Relaxed crystal structures

CaLu2O4 (Pnma), relaxed in HSE06:
{"group": "Pnma", "cell": {"a": 9.745, "b": 3.293, "c": 11.587}, "sites": [["Ca", "4c", 0.2435, 0.25, 0.148], ["Lu", "4c", 0.0777, 0.25, 0.8896], ["Lu", "4c", 0.0765, 0.25, 0.3868], ["O", "4c", 0.0791, 0.25, 0.5795], ["O", "4c", 0.2876, 0.25, 0.8195], ["O", "4c", 0.3698, 0.25, 0.5219], ["O", "4c", 0.4908, 0.25, 0.2865]]}

CaRh2O4 (Pnma), relaxed in HSE06:
{"group": "Pnma", "cell": {"a": 9.024, "b": 3.093, "c": 10.742}, "sites": [["Ca", "4c", 0.2351, 0.25, 0.1613], ["Rh", "4c", 0.0525, 0.25, 0.3841], ["Rh", "4c", 0.0899, 0.25, 0.9019], ["O", "4c", 0.0869, 0.25, 0.5726], ["O", "4c", 0.3068, 0.25, 0.8341], ["O", "4c", 0.3829, 0.25, 0.527], ["O", "4c", 0.4616, 0.25, 0.289]]}

CaAu2O4 (I41/a), relaxed in HSE06:
{"group": "I4_1/a", "origin": 2, "cell": {"a": 6.028, "c": 10.035}, "sites": [["Ca", "4a", 0, 0.25, 0.125], ["Au", "8d", 0, 0, 0.5], ["O", "16f", 0.1569, 0.04, 0.3269]]}

CaPtO3 (Cmcm), relaxed in HSE06:
{"group": "Cmcm", "cell": {"a": 3.12, "b": 9.947, "c": 7.314}, "sites": [["Ca", "4c", 0, 0.2513, 0.25], ["Pt", "4a", 0, 0, 0], ["O", "4c", 0, 0.9183, 0.25], ["O", "8f", 0, 0.374, 0.5475]]}

Ca2Pt3O8 (R-3m), relaxed in HSE06:
{"group": "R-3m", "cell": {"a": 6.185, "c": 15.416}, "sites": [["Ca", "6c", 0, 0, 0.3547], ["Pt", "9d", 0.5, 0, 0.5], ["O", "6c", 0, 0, 0.1055], ["O", "18h", 0.1486, 0.8514, 0.237]]}

Ca2Sn3O8 (R-3m), relaxed in HSE06:
{"group": "R-3m", "cell": {"a": 6.272, "c": 15.912}, "sites": [["Ca", "6c", 0, 0, 0.354], ["Sn", "9d", 0.5, 0, 0.5], ["O", "6c", 0, 0, 0.1003], ["O", "18h", 0.1509, 0.8491, 0.2382]]}

Ca2PbO4 (Pbam), relaxed in HSE06:
{"group": "Pbam", "cell": {"a": 5.814, "b": 9.815, "c": 3.373}, "sites": [["Ca", "4g", 0.0709, 0.3189, 0], ["Pb", "2b", 0, 0, 0.5], ["O", "4g", 0.238, 0.0469, 0], ["O", "4h", 0.1392, 0.8015, 0.5]]}

CaPbO3 (Pnma), relaxed in HSE06:
{"group": "Pnma", "cell": {"a": 5.877, "b": 8.15, "c": 5.653}, "sites": [["Ca", "4c", 0.0583, 0.25, 0.4831], ["Pb", "4a", 0, 0, 0], ["O", "4c", 0.4431, 0.25, 0.6226], ["O", "8d", 0.196, 0.5647, 0.6918]]}

CaHgO2 (R-3m), relaxed in HSE06:
{"group": "R-3m", "cell": {"a": 3.603, "c": 18.647}, "sites": [["Ca", "3a", 0, 0, 0], ["Hg", "3b", 0, 0, 0.5], ["O", "6c", 0, 0, 0.3951]]}

CaCd3O4 (Cmmm), relaxed in HSE06:
{"group": "Cmmm", "cell": {"a": 6.654, "b": 9.434, "c": 3.357}, "sites": [["Ca", "2a", 0, 0, 0], ["Cd", "2b", 0.5, 0, 0], ["Cd", "4f", 0.25, 0.25, 0.5], ["O", "4h", 0.249, 0, 0.5], ["O", "4i", 0, 0.2509, 0]]}

CaBiO3 (P21/c), relaxed in HSE06:
{"group": "P2_1/c", "cell": {"a": 5.74, "b": 5.992, "c": 10.084, "beta": 124.44}, "sites": [["Ca", "4e", 0.2289, 0.0543, 0.744], ["Bi", "2a", 0, 0, 0], ["Bi", "2d", 0.5, 0, 0.5], ["O", "4e", 0.143, 0.1801, 0.4411], ["O", "4e", 0.2475, 0.7101, 0.4226], ["O", "4e", 0.395, 0.0678, 0.2662]]}

Ca2Ge3O8 (R-3m), relaxed in HSE06:
{"group": "R-3m", "cell": {"a": 5.791, "c": 15.655}, "sites": [["Ca", "6c", 0, 0, 0.3518], ["Ge", "9d", 0.5, 0, 0.5], ["O", "6c", 0, 0, 0.102], ["O", "18h", 0.1506, 0.8494, 0.232]]}
